Relaxed structures: Ia-3 Sc2O3(100) on P42/nmc HfO2(001)

1 cell of Sc2O3(100) on 8 of HfO2(001), with [010] along [110]; the film is strained by +2.4% and +2.4% in the plane and −2.1% along its normal. The learned potential PET-MAD placed the film on the substrate, for up to three pairs of terminations. DFT then relaxed up to 6 Å on each side of the interface, with the rest of the substrate held and the rest of the film rigid, and the same atoms of each slab alone.

The interface (56 Hf, 208 O and 64 Sc atoms), relaxed in r2SCAN+rVV10:
328
Lattice="7.1284 7.1284 0 -7.1284 7.1284 0 0 0 53.76" pbc="T T F"
O -1.809 3.572 7.269
O 1.755 3.572 7.269
O -5.373 7.136 7.269
O -1.809 7.136 7.269
O 1.755 7.136 7.269
O 5.319 7.136 7.269
O -1.809 10.7 7.269
O 1.755 10.7 7.269
Hf 1.76 1.789 8.213
Hf -1.805 5.354 8.213
Hf 1.76 5.354 8.213
Hf 5.324 5.354 8.213
Hf -1.805 8.918 8.213
Hf 1.76 8.918 8.213
Hf 5.324 8.918 8.213
Hf 1.76 12.482 8.213
O -0.021 1.791 9.147
O -3.586 5.355 9.147
O -0.022 5.355 9.147
O 3.543 5.355 9.147
O -3.586 8.92 9.147
O -0.021 8.92 9.147
O 3.543 8.92 9.147
O -0.021 12.484 9.147
O -1.803 3.571 9.878
O 1.761 3.571 9.878
O -5.367 7.135 9.878
O -1.803 7.135 9.878
O 1.761 7.135 9.878
O 5.325 7.135 9.878
O -1.803 10.699 9.878
O 1.761 10.699 9.878
Hf -0.024 3.565 10.851
Hf 3.541 3.565 10.851
Hf -3.588 7.129 10.851
Hf -0.024 7.129 10.851
Hf 3.541 7.129 10.851
Hf 7.105 7.129 10.851
Hf -0.024 10.693 10.851
Hf 3.541 10.693 10.851
O -0.004 1.783 11.85
O -3.569 5.347 11.85
O -0.004 5.347 11.85
O 3.56 5.347 11.85
O -3.569 8.911 11.85
O -0.004 8.911 11.85
O 3.56 8.911 11.85
O -0.004 12.476 11.85
O -1.78 3.565 12.448
O 1.784 3.564 12.448
O -5.345 7.129 12.448
O -1.78 7.129 12.448
O 1.784 7.129 12.448
O 5.348 7.129 12.448
O -1.78 10.693 12.448
O 1.784 10.693 12.448
Hf -1.782 1.782 13.461
Hf 1.782 1.782 13.461
Hf -5.346 5.346 13.461
Hf -1.782 5.346 13.461
Hf 1.782 5.346 13.461
Hf 5.346 5.346 13.461
Hf -1.782 8.911 13.461
Hf 1.782 8.911 13.461
O 0 1.782 14.5
O -3.564 5.346 14.5
O 0 5.346 14.5
O 3.564 5.346 14.5
O -3.564 8.911 14.5
O 0 8.911 14.5
O 3.564 8.911 14.5
O 0 12.475 14.5
O -1.782 3.564 14.999
O 1.782 3.564 14.999
O -5.346 7.129 14.999
O -1.782 7.128 14.999
O 1.782 7.129 14.999
O 5.346 7.128 14.999
O -1.782 10.693 14.999
O 1.782 10.693 14.999
Hf 0 0 16.038
Hf -3.564 3.564 16.038
Hf 0 3.564 16.038
Hf 3.564 3.564 16.038
Hf -3.564 7.129 16.038
Hf 0 7.128 16.038
Hf 3.564 7.128 16.038
Hf 0 10.693 16.038
O 0 1.782 17.076
O -3.564 5.346 17.076
O 0 5.346 17.076
O 3.564 5.346 17.076
O -3.564 8.911 17.076
O 0 8.911 17.076
O 3.564 8.911 17.076
O 0 12.475 17.076
O -1.782 3.564 17.576
O 1.782 3.564 17.576
O -5.346 7.129 17.576
O -1.782 7.128 17.576
O 1.782 7.129 17.576
O 5.346 7.128 17.576
O -1.782 10.693 17.576
O 1.782 10.693 17.576
Hf -1.782 1.782 18.614
Hf 1.782 1.782 18.614
Hf -5.346 5.346 18.614
Hf -1.782 5.346 18.614
Hf 1.782 5.346 18.614
Hf 5.346 5.346 18.614
Hf -1.782 8.911 18.614
Hf 1.782 8.911 18.614
O 0.009 1.843 19.638
O 0.003 5.324 19.619
O -3.57 5.409 19.622
O 3.564 5.462 19.635
O -3.565 8.858 19.648
O 3.571 8.888 19.627
O -0.005 8.992 19.61
O -0.006 12.459 19.647
O -1.807 3.581 20.114
O 1.807 10.715 20.112
O 1.83 3.581 20.21
O -1.747 7.121 20.236
O 1.742 7.191 20.248
O -1.838 10.733 20.215
O -5.384 7.118 20.273
O 5.388 7.185 20.267
Hf -0.026 3.551 21.136
Hf 0.024 10.707 21.13
Hf -3.555 7.08 21.163
Hf 3.566 7.18 21.163
Hf 3.562 10.691 21.172
Hf -0.002 7.128 21.327
Hf -3.57 10.685 21.303
Hf 0 14.251 21.366
O -0.224 8.982 22.147
O -3.469 5.333 22.175
O 0.19 5.283 22.154
O 3.524 5.454 22.233
O -3.561 8.803 22.24
O 3.444 8.928 22.18
O 0.086 1.832 22.259
O -0.118 12.422 22.266
O -1.781 3.536 22.652
O 1.755 10.722 22.652
O 1.942 3.53 22.899
O -1.985 10.726 22.908
O -5.493 7.06 23.023
O -1.632 7.051 23.002
O 1.587 7.21 23.017
O 5.447 7.195 23.006
Hf 1.757 5.357 23.751
Hf 5.24 5.371 23.829
Hf -5.272 8.887 23.832
Hf -1.787 8.9 23.753
Hf -1.668 1.95 23.923
Hf -1.973 5.205 23.853
Hf 1.947 9.052 23.856
Hf 1.635 12.305 23.926
O -3.699 5.681 24.686
O 3.67 8.571 24.69
O 0.064 5.145 24.758
O -0.096 9.114 24.757
O 0.159 1.958 24.933
O 3.501 5.075 24.89
O -3.534 9.182 24.892
O -0.195 12.299 24.935
O -2.007 3.608 25.212
O 1.974 10.648 25.214
Sc -0.252 3.863 26.417
Sc 0.219 10.4 26.417
Sc 3.548 3.569 26.7
Sc 3.548 10.7 26.671
O 1.509 3.304 27.242
O -1.541 10.961 27.244
O -3.476 5.47 27.516
O -0.09 5.516 27.522
O 0.058 8.751 27.524
O 3.443 8.801 27.516
O -1.725 3.446 27.85
O 1.69 10.825 27.85
O 3.397 5.151 27.969
O -3.429 9.117 27.971
Sc 1.497 5.157 28.711
Sc -1.774 5.402 28.664
Sc 1.742 8.869 28.664
Sc -1.53 9.113 28.713
Sc 1.89 1.948 28.794
Sc -4.944 5.395 28.848
Sc 4.911 8.875 28.848
Sc -1.921 12.321 28.793
O -0.138 1.843 29.588
O 1.836 6.989 29.631
O -1.867 7.281 29.632
O 0.105 12.427 29.588
O 5.072 7.019 29.901
O -5.105 7.25 29.902
O 2.071 3.49 30.024
O -2.103 10.781 30.025
O -3.421 5.009 30.093
O 3.39 9.262 30.094
O -0.135 5.13 30.173
O 0.103 9.14 30.173
Sc 7.112 7.135 30.682
Sc -0.016 7.135 30.793
Sc 0.225 3.327 31.133
Sc -3.291 6.887 31.123
Sc 3.259 7.383 31.122
Sc -0.256 10.943 31.133
Sc 3.548 3.571 31.514
Sc 3.549 10.7 31.565
O -1.558 3.708 32.149
O 3.68 5.595 32.149
O -3.712 8.674 32.149
O 1.528 10.562 32.147
O 0.085 1.475 32.274
O -1.482 7.042 32.276
O 1.45 7.227 32.275
O -0.116 12.795 32.274
O 1.704 3.71 32.654
O -3.722 5.415 32.653
O 3.691 8.856 32.653
O -1.736 10.561 32.652
Sc 1.767 1.79 33.539
Sc -1.547 2.039 33.539
Sc -1.796 5.355 33.538
Sc 5.331 5.354 33.538
Sc 2.017 5.603 33.539
Sc -2.048 8.67 33.538
Sc 1.769 8.917 33.539
Sc 1.516 12.232 33.538
O 0.126 5.291 34.424
O -5.299 6.995 34.426
O 5.27 7.275 34.425
O -0.157 8.978 34.423
O -2.113 3.664 34.802
O 3.649 5.039 34.803
O -3.68 9.232 34.802
O 2.081 10.606 34.803
O 0.117 2.032 34.928
O -2.036 7 34.93
O 2.006 7.271 34.929
O -0.15 12.237 34.928
Sc -0.015 7.136 35.596
Sc 7.113 7.135 35.595
Sc -0.271 3.828 35.946
Sc 3.805 6.88 35.946
Sc -3.835 7.392 35.946
Sc 0.24 10.442 35.946
Sc 3.55 3.573 36.296
Sc 3.549 10.7 36.297
O 1.528 3.433 36.962
O -3.448 5.595 36.964
O 3.417 8.674 36.965
O -1.558 10.836 36.964
O -0.116 5.667 37.089
O 5.647 7.042 37.09
O -5.678 7.227 37.09
O 0.085 8.604 37.089
O -1.736 3.432 37.467
O 3.407 5.415 37.468
O -3.438 8.856 37.468
O 1.704 10.839 37.469
Sc 1.769 1.789 38.354
Sc 1.516 5.104 38.353
Sc -1.798 5.354 38.353
Sc 5.333 5.355 38.354
Sc -5.111 5.603 38.354
Sc 5.08 8.67 38.353
Sc 1.767 8.918 38.354
Sc -1.547 9.167 38.354
O -0.157 1.85 39.238
O 1.829 6.995 39.241
O -1.858 7.275 39.24
O 0.127 12.42 39.239
O 2.081 3.478 39.617
O -3.479 5.039 39.618
O 3.449 9.232 39.617
O -2.113 10.793 39.617
O -0.15 5.109 39.743
O 5.092 7 39.745
O -5.123 7.271 39.744
O 0.117 9.16 39.743
Sc 7.112 7.136 40.348
Sc -0.016 7.135 40.386
Sc 0.269 3.325 40.756
Sc -3.351 6.896 40.759
Sc 3.321 7.375 40.759
Sc -0.301 10.946 40.756
Sc 3.547 3.571 41.078
Sc 3.549 10.701 41.192
O 3.659 5.555 41.716
O -3.694 8.715 41.719
O 0.158 1.475 41.799
O -0.192 12.795 41.799
O -1.515 7.048 41.887
O 1.48 7.224 41.888
O -1.538 3.691 41.97
O 1.506 10.58 41.97
O 1.694 3.742 42.249
O -1.728 10.528 42.25
O -3.685 5.376 42.306
O 3.654 8.896 42.307
Sc -1.363 1.831 43.053
Sc -1.723 5.478 43.07
Sc 1.69 8.794 43.069
Sc 1.327 12.44 43.052
Sc 2.107 5.522 43.155
Sc -2.142 8.749 43.155
Sc 1.72 1.896 43.261
Sc -1.755 12.372 43.265
O -5.286 7.061 43.82
O 5.251 7.208 43.816
O 0.167 5.551 43.872
O -0.201 8.717 43.873
O 0.042 1.951 44.428
O 3.633 5.165 44.421
O -3.669 9.106 44.418
O -0.076 12.317 44.427
O -2.069 6.746 44.736
O 2.039 7.525 44.732
Sc -0.017 7.134 44.953
Sc 3.973 6.901 45.331
Sc -4.009 7.373 45.335
Sc 7.112 7.139 45.435
O -5.469 7.145 46.491
O 5.432 7.131 46.487

The strained slab of Ia-3 Sc2O3(100) alone (96 O and 64 Sc atoms), relaxed in r2SCAN+rVV10:
160
Lattice="7.1284 7.1284 0 -7.1284 7.1284 0 0 0 34.56" pbc="T T F"
O -1.909 3.606 6.728
O 1.879 10.669 6.729
Sc 3.549 10.701 7.782
Sc -0.439 3.829 7.873
Sc 0.409 10.445 7.874
Sc 3.549 3.572 8.249
O 1.489 3.193 8.511
O -1.519 11.08 8.512
O -3.522 5.523 8.797
O -0.109 5.551 8.807
O 0.079 8.722 8.806
O 3.492 8.75 8.796
O -1.709 3.495 9.401
O 3.366 5.141 9.352
O -3.396 9.131 9.351
O 1.679 10.778 9.402
Sc -1.839 5.457 9.959
Sc 1.81 8.816 9.958
Sc 1.849 1.922 10.149
Sc 1.424 5.178 10.064
Sc -1.454 9.095 10.064
Sc -1.879 12.351 10.149
Sc -4.923 5.396 10.169
Sc 4.894 8.876 10.168
O -0.118 1.815 10.921
O 0.088 12.458 10.921
O 1.836 6.964 10.974
O -1.866 7.309 10.974
O 2.055 3.485 11.346
O 5.069 7.019 11.258
O -5.098 7.254 11.258
O -2.085 10.788 11.346
O -3.405 5.034 11.422
O 3.376 9.238 11.422
O -0.133 5.144 11.505
O 0.103 9.128 11.505
Sc 7.114 7.136 12.03
Sc -0.015 7.137 12.139
Sc 0.215 3.329 12.461
Sc -3.295 6.892 12.461
Sc 3.265 7.38 12.46
Sc -0.244 10.942 12.461
Sc 3.55 3.572 12.838
Sc 3.55 10.701 12.876
O -1.557 3.709 13.482
O 3.682 5.596 13.483
O -3.711 8.675 13.483
O 1.529 10.563 13.481
O 0.086 1.476 13.607
O -1.48 7.043 13.609
O 1.451 7.229 13.609
O -0.115 12.796 13.608
O 1.705 3.711 13.987
O -3.72 5.416 13.987
O 3.692 8.857 13.986
O -1.734 10.562 13.986
Sc 1.768 1.791 14.873
Sc -1.545 2.04 14.873
Sc -1.795 5.356 14.872
Sc 5.332 5.355 14.871
Sc 2.018 5.604 14.872
Sc -2.047 8.671 14.872
Sc 1.77 8.918 14.873
Sc 1.518 12.233 14.872
O 0.128 5.292 15.758
O -5.298 6.996 15.759
O 5.272 7.276 15.758
O -0.156 8.979 15.756
O -2.112 3.665 16.136
O 3.65 5.04 16.137
O -3.679 9.233 16.136
O 2.083 10.607 16.136
O 0.119 2.033 16.262
O -2.035 7.001 16.264
O 2.007 7.273 16.262
O -0.149 12.238 16.262
Sc -0.013 7.137 16.929
Sc 7.115 7.136 16.929
Sc -0.27 3.829 17.279
Sc 3.807 6.881 17.28
Sc -3.833 7.393 17.28
Sc 0.241 10.443 17.279
Sc 3.551 3.574 17.63
Sc 3.55 10.701 17.63
O 1.529 3.434 18.296
O -3.447 5.597 18.298
O 3.418 8.675 18.298
O -1.557 10.837 18.297
O -0.115 5.668 18.423
O 5.648 7.043 18.424
O -5.677 7.229 18.424
O 0.086 8.605 18.422
O -1.735 3.433 18.801
O 3.408 5.416 18.802
O -3.436 8.857 18.801
O 1.705 10.84 18.802
Sc 1.77 1.79 19.688
Sc 1.518 5.105 19.687
Sc -1.797 5.355 19.687
Sc 5.334 5.356 19.687
Sc -5.11 5.604 19.687
Sc 5.081 8.671 19.687
Sc 1.768 8.919 19.688
Sc -1.545 9.168 19.688
O -0.156 1.851 20.571
O 1.83 6.996 20.574
O -1.857 7.276 20.573
O 0.128 12.421 20.573
O 2.083 3.479 20.951
O -3.478 5.04 20.952
O 3.45 9.233 20.951
O -2.112 10.794 20.951
O -0.149 5.11 21.077
O 5.093 7.001 21.078
O -5.121 7.273 21.077
O 0.119 9.161 21.077
Sc -0.014 7.136 21.719
Sc 7.113 7.137 21.682
Sc 0.27 3.326 22.09
Sc -3.35 6.897 22.093
Sc 3.322 7.376 22.093
Sc -0.299 10.947 22.09
Sc 3.549 3.572 22.412
Sc 3.55 10.702 22.526
O 3.66 5.556 23.05
O 0.159 1.476 23.133
O -3.693 8.716 23.052
O -0.191 12.796 23.133
O -1.514 7.049 23.221
O 1.482 7.225 23.221
O -1.536 3.692 23.303
O 1.507 10.581 23.304
O 1.695 3.743 23.583
O -3.684 5.377 23.64
O 3.655 8.897 23.641
O -1.727 10.529 23.584
Sc -1.361 1.832 24.386
Sc -1.722 5.479 24.404
Sc 1.692 8.795 24.403
Sc 1.329 12.441 24.386
Sc 2.108 5.523 24.489
Sc -2.141 8.75 24.489
Sc 1.721 1.897 24.595
Sc -1.754 12.373 24.598
O 5.252 7.209 25.15
O 0.168 5.553 25.206
O -5.285 7.062 25.154
O -0.199 8.718 25.207
O 0.043 1.953 25.762
O 3.634 5.166 25.755
O -3.668 9.107 25.752
O -0.075 12.318 25.76
O -2.068 6.747 26.069
O 2.04 7.526 26.066
Sc -0.016 7.135 26.287
Sc 3.974 6.902 26.665
Sc -4.008 7.375 26.668
Sc 7.113 7.14 26.769
O -5.468 7.146 27.825
O 5.433 7.132 27.821

The interface (56 Hf, 208 O and 64 Sc atoms), relaxed in r2SCAN+rVV10:
328
Lattice="7.1284 7.1284 0 -7.1284 7.1284 0 0 0 53.76" pbc="T T F"
O -1.809 3.572 7.309
O 1.755 3.572 7.309
O -5.373 7.136 7.309
O -1.809 7.136 7.309
O 1.755 7.136 7.309
O 5.319 7.136 7.309
O -1.809 10.7 7.309
O 1.755 10.7 7.309
Hf 1.76 1.789 8.253
Hf -1.805 5.354 8.253
Hf 1.76 5.354 8.253
Hf 5.324 5.354 8.253
Hf -1.805 8.918 8.253
Hf 1.76 8.918 8.253
Hf 5.324 8.918 8.253
Hf 1.76 12.482 8.253
O -0.021 1.791 9.187
O -3.586 5.355 9.187
O -0.022 5.355 9.187
O 3.543 5.355 9.187
O -3.586 8.92 9.187
O -0.021 8.92 9.187
O 3.543 8.92 9.187
O -0.021 12.484 9.187
O -1.803 3.571 9.918
O 1.761 3.571 9.918
O -5.367 7.135 9.918
O -1.803 7.135 9.918
O 1.761 7.135 9.918
O 5.325 7.135 9.918
O -1.803 10.699 9.918
O 1.761 10.699 9.918
Hf -0.024 3.565 10.891
Hf 3.541 3.565 10.891
Hf -3.588 7.129 10.891
Hf -0.024 7.129 10.891
Hf 3.541 7.129 10.891
Hf 7.105 7.129 10.891
Hf -0.024 10.693 10.891
Hf 3.541 10.693 10.891
O -0.004 1.783 11.89
O -3.569 5.347 11.89
O -0.004 5.347 11.89
O 3.56 5.347 11.89
O -3.569 8.911 11.89
O -0.004 8.911 11.89
O 3.56 8.911 11.89
O -0.004 12.476 11.89
O -1.78 3.565 12.488
O 1.784 3.564 12.488
O -5.345 7.129 12.488
O -1.78 7.129 12.488
O 1.784 7.129 12.488
O 5.348 7.129 12.488
O -1.78 10.693 12.488
O 1.784 10.693 12.488
Hf -1.782 1.782 13.501
Hf 1.782 1.782 13.501
Hf -5.346 5.346 13.501
Hf -1.782 5.346 13.501
Hf 1.782 5.346 13.501
Hf 5.346 5.346 13.501
Hf -1.782 8.911 13.501
Hf 1.782 8.911 13.501
O 0 1.782 14.54
O -3.564 5.346 14.54
O 0 5.346 14.54
O 3.564 5.346 14.54
O -3.564 8.911 14.54
O 0 8.911 14.54
O 3.564 8.911 14.54
O 0 12.475 14.54
O -1.782 3.564 15.039
O 1.782 3.564 15.039
O -5.346 7.129 15.039
O -1.782 7.128 15.039
O 1.782 7.129 15.039
O 5.346 7.128 15.039
O -1.782 10.693 15.039
O 1.782 10.693 15.039
Hf 0 0 16.078
Hf -3.564 3.564 16.078
Hf 0 3.564 16.078
Hf 3.564 3.564 16.078
Hf -3.564 7.129 16.078
Hf 0 7.128 16.078
Hf 3.564 7.128 16.078
Hf 0 10.693 16.078
O 0 1.782 17.116
O -3.564 5.346 17.116
O 0 5.346 17.116
O 3.564 5.346 17.116
O -3.564 8.911 17.116
O 0 8.911 17.116
O 3.564 8.911 17.116
O 0 12.475 17.116
O -1.782 3.564 17.615
O 1.782 3.564 17.615
O -5.346 7.129 17.615
O -1.782 7.128 17.615
O 1.782 7.129 17.615
O 5.346 7.128 17.615
O -1.782 10.693 17.615
O 1.782 10.693 17.615
Hf -1.782 1.782 18.654
Hf 1.782 1.782 18.654
Hf -5.346 5.346 18.654
Hf -1.782 5.346 18.654
Hf 1.782 5.346 18.654
Hf 5.346 5.346 18.654
Hf -1.782 8.911 18.654
Hf 1.782 8.911 18.654
O 0.017 1.865 19.645
O 3.559 5.593 19.61
O -0.006 9.133 19.628
O -0.005 5.29 19.685
O -3.547 5.443 19.66
O -3.568 8.878 19.701
O 3.551 8.903 19.681
O -0.009 12.48 19.669
O -1.817 3.549 20.15
O -5.369 7.094 20.239
O 5.403 7.236 20.236
O 1.864 3.62 20.262
O 1.701 7.216 20.325
O -1.86 10.784 20.25
O 1.829 10.811 20.285
O -1.692 7.198 20.358
Hf -0.017 3.513 21.133
Hf -3.58 7.006 21.219
Hf 3.583 7.194 21.186
Hf -0.027 10.728 21.171
Hf -3.528 3.558 21.285
Hf 0.006 14.233 21.289
Hf -3.561 10.589 21.373
Hf 0.023 7.092 21.476
O 0.424 1.766 22.147
O -3.052 5.318 22.181
O 3.563 5.409 22.172
O 0.141 9.017 22.25
O -0.155 12.461 22.228
O 0.136 5.207 22.277
O -3.401 8.735 22.278
O 3.39 8.935 22.263
O -1.62 3.332 22.677
O 5.366 7.264 22.846
O -1.896 10.661 22.943
O -5.163 6.883 22.963
O 1.904 10.889 23.006
O 2.144 3.484 23.061
O 1.656 7.172 23.136
O -1.343 7.081 23.271
Hf 5.338 5.416 23.703
Hf -5.249 8.738 23.785
Hf -1.539 5.09 23.851
Hf 1.996 5.328 23.876
Hf -1.871 8.878 23.937
Hf 1.656 9.053 23.883
Hf -1.818 1.859 23.993
Hf 1.878 12.377 24.293
O 0.12 1.312 24.763
O -3.322 5.351 24.841
O 3.718 5.498 24.799
O 3.458 9.03 24.843
O 0.315 5.051 24.892
O -3.573 8.718 24.891
O -0.129 9.375 24.905
O -0.203 12.708 24.963
O -1.607 3.452 25.226
O 1.778 11.228 25.961
Sc -3.405 3.51 26.326
Sc 0.009 0.073 26.569
Sc -0.295 10.875 26.642
Sc -0.228 4.051 26.765
O -2.157 10.766 27.272
O -0.585 1.727 27.416
O -5.406 7.348 27.436
O -0.179 5.93 27.478
O 3.276 6.169 27.625
O 3.276 9.294 27.641
O -2.026 4.032 27.826
O -0.279 12.685 27.776
O 1.382 3.718 27.856
O 0.013 9.473 27.975
Sc 4.75 5.417 28.568
Sc 1.654 5.69 28.559
Sc 1.291 1.925 28.702
Sc -1.912 9.42 28.74
Sc 5.042 9.192 28.799
Sc -5.594 5.811 28.868
Sc -1.603 5.777 28.853
Sc 1.779 9.323 28.921
O -3.655 5.62 29.572
O 5.218 7.263 29.619
O -3.916 9.279 29.59
O 1.48 7.516 29.689
O -1.742 7.584 29.926
O 1.3 11.143 29.949
O -0.346 2.391 30.01
O -1.68 10.898 30.016
O -0.13 5.304 30.077
O 3.217 5.355 30.125
O -5.786 7.325 30.145
O 3.459 9.379 30.274
Sc -3.727 7.47 30.749
Sc 3.366 7.332 30.802
Sc -0.499 0.559 31.135
Sc 3.6 3.615 31.122
Sc -4.028 4.116 31.15
Sc 0.057 7.144 31.146
Sc -0.197 3.84 31.506
Sc -0.214 11.002 31.483
O -2.224 3.712 32.146
O 1.817 3.987 32.148
O -0.336 8.953 32.148
O -0.072 13.003 32.148
O -3.869 5.946 32.273
O 1.894 7.321 32.274
O 4.826 7.507 32.274
O -3.668 8.883 32.272
O -0.062 2.007 32.651
O -0.346 5.694 32.652
O 1.64 10.84 32.651
O -2.049 11.118 32.652
Sc -1.984 2.068 33.538
Sc 1.829 2.318 33.538
Sc -2.236 5.383 33.537
Sc -5.551 5.634 33.537
Sc 1.58 5.634 33.537
Sc 5.393 5.882 33.537
Sc 1.327 8.949 33.537
Sc -1.986 9.197 33.538
O 3.502 5.57 34.423
O -1.924 7.274 34.424
O -5.611 7.554 34.423
O 3.219 9.257 34.421
O -1.671 3.757 34.801
O 1.262 3.943 34.801
O -0.304 9.511 34.801
O -0.104 12.447 34.802
O -3.903 5.388 34.927
O 1.339 7.279 34.928
O 5.382 7.551 34.927
O -3.635 9.439 34.927
Sc -3.768 7.414 35.594
Sc 3.361 7.415 35.594
Sc -3.513 3.593 35.944
Sc 3.105 4.107 35.944
Sc -7.076 7.159 35.945
Sc -0.459 7.672 35.945
Sc -0.204 3.851 36.295
Sc -0.203 10.98 36.295
O -0.336 1.825 36.963
O -0.072 5.875 36.963
O -2.224 10.841 36.961
O 1.818 11.115 36.962
O 3.26 5.946 37.088
O -5.234 7.321 37.089
O -2.303 7.507 37.089
O 3.461 8.883 37.087
O 1.64 3.711 37.466
O -2.049 3.989 37.467
O -0.062 9.135 37.466
O -0.346 12.822 37.467
Sc 1.327 1.821 38.352
Sc -1.986 2.069 38.353
Sc 4.892 5.383 38.352
Sc -5.548 5.634 38.352
Sc 1.578 5.633 38.352
Sc -1.735 5.882 38.352
Sc -1.983 9.196 38.353
Sc 1.829 9.447 38.353
O -3.626 5.57 39.238
O 5.205 7.274 39.239
O 1.518 7.554 39.238
O -3.91 9.257 39.236
O -0.304 2.383 39.616
O -0.104 5.318 39.617
O -1.671 10.886 39.616
O 1.262 11.072 39.616
O 3.226 5.388 39.742
O -5.789 7.279 39.743
O -1.747 7.551 39.742
O 3.493 9.439 39.742
Sc -3.773 7.426 40.386
Sc 3.357 7.389 40.411
Sc -0.446 0.492 40.742
Sc -4.059 4.101 40.749
Sc 0.059 7.154 40.745
Sc -3.51 10.731 40.762
Sc -0.192 3.808 41.119
Sc -0.196 11.069 41.09
O -0.305 9.008 41.677
O 1.797 3.967 41.776
O -3.885 5.937 41.812
O -0.038 13.026 41.77
O -2.22 3.676 41.928
O 4.829 7.48 41.859
O -3.637 8.902 41.878
O 1.855 7.253 41.959
O 1.661 10.84 42.233
O -0.059 1.951 42.271
O -0.342 5.629 42.3
O -2.049 11.162 42.258
Sc -2.385 5.456 42.987
Sc 1.829 2.155 43.142
Sc 5.107 8.994 43.068
Sc 1.303 9.056 43.072
Sc -1.896 9.28 43.068
Sc 1.487 5.55 43.157
Sc 5.617 5.836 43.339
Sc -5.564 5.603 43.396
O -1.925 7.29 43.801
O 3.176 9.042 43.877
O -5.302 7.544 44.053
O 3.582 5.527 44.245
O -0.064 12.308 44.341
O 1.38 3.815 44.44
O -0.241 9.297 44.359
O -3.71 5.381 44.467
O 5.277 7.617 44.538
O -3.426 9.485 44.554
O 1.329 6.916 44.843
Sc 3.37 7.459 44.93
Sc -3.523 7.28 45.11
Sc 3.048 3.957 45.283
Sc -0.572 7.626 45.293
O -2.095 7.506 46.457

The strained slab of Ia-3 Sc2O3(100) alone (96 O and 64 Sc atoms), relaxed in r2SCAN+rVV10:
160
Lattice="7.1284 7.1284 0 -7.1284 7.1284 0 0 0 34.56" pbc="T T F"
O -1.848 3.7 6.764
Sc -3.379 3.556 7.919
Sc -6.992 7.238 7.943
Sc -0.423 3.922 8.113
Sc -0.184 10.864 8.289
O 1.861 11.389 8.414
O -0.518 1.711 8.67
O -2.086 10.716 8.689
O -0.239 5.833 8.754
O -5.327 7.381 8.786
O 3.258 6.019 8.882
O 3.437 9.024 8.876
O -0.387 12.802 8.992
O 1.349 3.66 9.176
O -2.018 3.911 9.413
O 0.008 9.292 9.357
Sc 1.623 5.605 9.827
Sc 4.712 5.372 9.893
Sc 1.351 1.915 10.076
Sc -5.447 5.646 10.077
Sc 1.887 9.288 10.148
Sc -1.56 5.74 10.234
Sc 5.085 9.06 10.156
Sc -1.918 9.334 10.151
O -3.605 5.566 10.926
O -3.886 9.245 10.95
O 5.238 7.173 10.968
O 1.529 7.494 10.987
O -0.302 2.306 11.348
O -1.724 7.525 11.3
O 1.319 11.081 11.276
O -0.058 5.263 11.411
O 3.219 5.303 11.448
O -1.644 10.847 11.367
O -5.745 7.231 11.454
O 3.494 9.332 11.552
Sc 3.379 7.271 12.13
Sc -3.749 7.394 12.103
Sc -0.435 0.474 12.462
Sc -4 4.053 12.481
Sc 0.115 7.106 12.469
Sc -3.498 10.706 12.478
Sc -0.167 3.78 12.839
Sc -0.173 10.943 12.816
O -2.195 3.652 13.482
O 1.847 3.926 13.484
O -0.307 8.893 13.485
O -0.043 12.943 13.485
O -3.839 5.885 13.609
O 1.923 7.261 13.611
O 4.855 7.446 13.61
O -3.639 8.822 13.609
O -0.032 1.946 13.988
O -0.317 5.633 13.988
O 1.669 10.779 13.988
O -2.019 11.057 13.989
Sc -1.954 2.007 14.874
Sc 1.858 2.257 14.874
Sc -2.207 5.323 14.874
Sc -5.521 5.573 14.873
Sc 1.609 5.573 14.874
Sc 5.422 5.822 14.874
Sc 1.357 8.889 14.874
Sc -1.957 9.137 14.874
O 3.531 5.51 15.759
O -1.894 7.214 15.761
O -5.582 7.494 15.76
O 3.248 9.197 15.758
O -1.642 3.696 16.138
O 1.292 3.883 16.137
O -0.275 9.451 16.137
O -0.074 12.386 16.139
O -3.873 5.328 16.263
O 1.369 7.219 16.265
O 5.411 7.49 16.264
O -3.606 9.379 16.263
Sc -3.738 7.354 16.931
Sc 3.391 7.355 16.931
Sc -3.483 3.532 17.281
Sc 3.134 4.046 17.281
Sc -7.047 7.098 17.281
Sc -0.43 7.611 17.281
Sc -0.175 3.791 17.632
Sc -0.173 10.92 17.631
O -0.307 1.764 18.3
O -0.043 5.814 18.3
O -2.195 10.78 18.297
O 1.847 11.055 18.299
O 3.289 5.885 18.424
O -5.205 7.261 18.426
O -2.273 7.446 18.425
O 3.49 8.822 18.424
O 1.669 3.651 18.803
O -2.019 3.929 18.804
O -0.032 9.075 18.803
O -0.317 12.762 18.803
Sc 1.357 1.76 19.689
Sc -1.957 2.008 19.689
Sc 4.921 5.322 19.689
Sc -5.519 5.573 19.689
Sc 1.607 5.573 19.688
Sc -1.706 5.822 19.689
Sc -1.954 9.136 19.689
Sc 1.858 9.386 19.69
O -3.597 5.51 20.575
O 5.234 7.214 20.576
O 1.547 7.494 20.575
O -3.881 9.197 20.573
O -0.275 2.323 20.952
O -0.074 5.258 20.954
O -1.642 10.825 20.953
O 1.292 11.011 20.952
O 3.255 5.327 21.078
O -5.76 7.219 21.08
O -1.718 7.49 21.079
O 3.522 9.379 21.078
Sc 3.387 7.328 21.747
Sc -3.744 7.366 21.723
Sc -0.416 0.431 22.078
Sc -4.03 4.04 22.085
Sc 0.088 7.093 22.082
Sc -3.48 10.67 22.099
Sc -0.167 11.009 22.426
Sc -0.163 3.748 22.456
O -0.276 8.947 23.013
O 1.826 3.906 23.112
O -3.855 5.876 23.149
O -0.009 12.965 23.107
O 4.858 7.42 23.196
O -3.608 8.841 23.214
O -2.191 3.615 23.265
O 1.884 7.193 23.296
O -0.03 1.891 23.608
O -0.312 5.569 23.636
O 1.69 10.779 23.57
O -2.019 11.101 23.594
Sc -2.356 5.396 24.324
Sc 5.136 8.934 24.405
Sc 1.332 8.996 24.409
Sc -1.867 9.219 24.404
Sc 1.859 2.094 24.478
Sc 1.517 5.49 24.494
Sc -5.535 5.543 24.733
Sc 5.646 5.775 24.675
O -1.896 7.23 25.138
O 3.205 8.981 25.214
O -5.273 7.483 25.39
O 3.612 5.466 25.582
O -0.212 9.236 25.696
O -0.035 12.247 25.678
O 1.409 3.754 25.776
O -3.681 5.321 25.803
O 5.306 7.557 25.875
O -3.397 9.424 25.89
O 1.358 6.856 26.18
Sc 3.399 7.398 26.267
Sc -3.494 7.22 26.447
Sc 3.077 3.897 26.619
Sc -0.542 7.565 26.629
O -2.066 7.445 27.793
